Relaxed point defects in V3P2O8 (Pmna)

Each is one defect in a periodic cell, named by the atoms that it adds and removes. Nearby atoms may have rearranged, and its site needn't be the most stable one. Unless it was free, the lattice is the bulk crystal's, which may come from another functional.

One V vacancy (O64P16V23, net moment 1.8 μB), relaxed in r2SCAN+U:
103
Lattice="-5.8461 -0.0188 8.1202 0 0 -16.2405 -0.0355 -11.3302 0" pbc="T T T"
V -1.388 -9.785 -14.199
V -1.419 -4.138 -14.25
O -0.052 -0.145 -14.115
O -0.079 -8.275 -14.04
P -0.01 -1.359 -13.166
O -1.289 -6.98 -12.269
O -1.282 -1.362 -12.284
V -2.942 -11.324 -12.199
O -1.301 -10.002 -12.09
O -1.294 -4.308 -12.096
P -0.032 -4.285 -11.217
O -0.089 -8.706 -10.31
O -0.057 -5.546 -10.25
O -0.026 -3.019 -10.338
O -0.098 -11.252 -10.229
V -1.528 -7.199 -10.186
V -1.519 -1.543 -10.189
O -2.966 -11.244 -10.1
O -2.989 -5.567 -10.056
O -2.954 -8.698 -10.01
O -2.979 -3.044 -9.98
P -3.001 -9.962 -9.117
P -2.967 -4.303 -9.096
O -4.273 -9.988 -8.332
O -1.678 -4.321 -8.259
O -1.725 -10.004 -8.24
O -4.224 -4.324 -8.208
V -5.818 -11.302 -8.07
V -0.054 -11.325 -8.119
O -1.659 -6.991 -8.072
V -5.855 -5.696 -8.11
V -0.026 -5.666 -8.127
O -1.635 -1.367 -8.056
O -4.186 -7 -8.011
O -4.163 -1.345 -8.007
P -2.909 -7.06 -7.146
P -2.885 -1.374 -7.143
O -2.861 -8.264 -6.257
O -2.893 -2.666 -6.295
O -2.893 -5.749 -6.211
O -2.827 -0.157 -6.177
V -1.558 -9.797 -6.135
V -4.35 -4.151 -6.056
V -1.421 -4.138 -6.143
O -5.824 -5.775 -5.982
O -5.817 -2.673 -5.885
P -5.866 -7.079 -5.039
O -1.28 -7.003 -4.176
O -4.584 -1.345 -4.152
O -1.271 -1.327 -4.178
V -3.02 -11.303 -4.116
O -4.613 -7.021 -4.135
V -2.957 -5.689 -4.082
O -1.341 -9.996 -3.986
O -1.297 -4.32 -3.986
O -4.595 -10.02 -3.857
O -4.597 -4.333 -3.943
P -5.874 -9.989 -3.078
P -0.074 -9.964 -3.098
P -0.042 -4.289 -3.098
O -0.088 -8.692 -2.239
O -0.042 -3.018 -2.227
O -0.087 -11.223 -2.134
V -1.539 -7.194 -2.071
O -0.059 -5.553 -2.134
V -1.513 -1.522 -2.063
V -4.476 -7.226 -2.005
V -4.421 -1.53 -2.023
O -2.986 -11.219 -1.938
O -2.99 -5.567 -1.933
O -2.98 -8.696 -1.825
O -2.968 -3.037 -1.85
P -2.968 -9.961 -0.954
P -2.96 -4.303 -0.974
O -4.233 -9.999 -0.077
O -1.696 -9.989 -0.09
O -4.217 -4.331 -0.083
O -1.679 -4.332 -0.128
O -4.209 -7.023 0.122
O -1.674 -7.01 0.068
O -4.18 -1.347 0.098
O -1.642 -1.34 0.072
P -2.923 -7.049 0.966
P -2.898 -1.377 0.954
O -2.909 -8.311 1.845
O -2.897 -2.641 1.831
O -2.902 -5.779 1.921
O -2.891 -0.114 1.924
V -4.368 -9.808 2.067
O -5.823 -5.804 2.123
V -4.352 -4.144 2.061
O -5.82 -0.106 2.134
O -5.868 -8.345 2.219
O -5.815 -2.639 2.219
P -5.855 -7.07 3.086
P -5.837 -1.373 3.091
O -4.594 -7.04 3.968
O -4.569 -1.339 3.974
V -2.944 -5.673 4.057
O -4.636 -10.009 4.175
O -4.609 -4.339 4.171
V -4.454 -7.227 6.134
V -4.421 -1.529 6.123
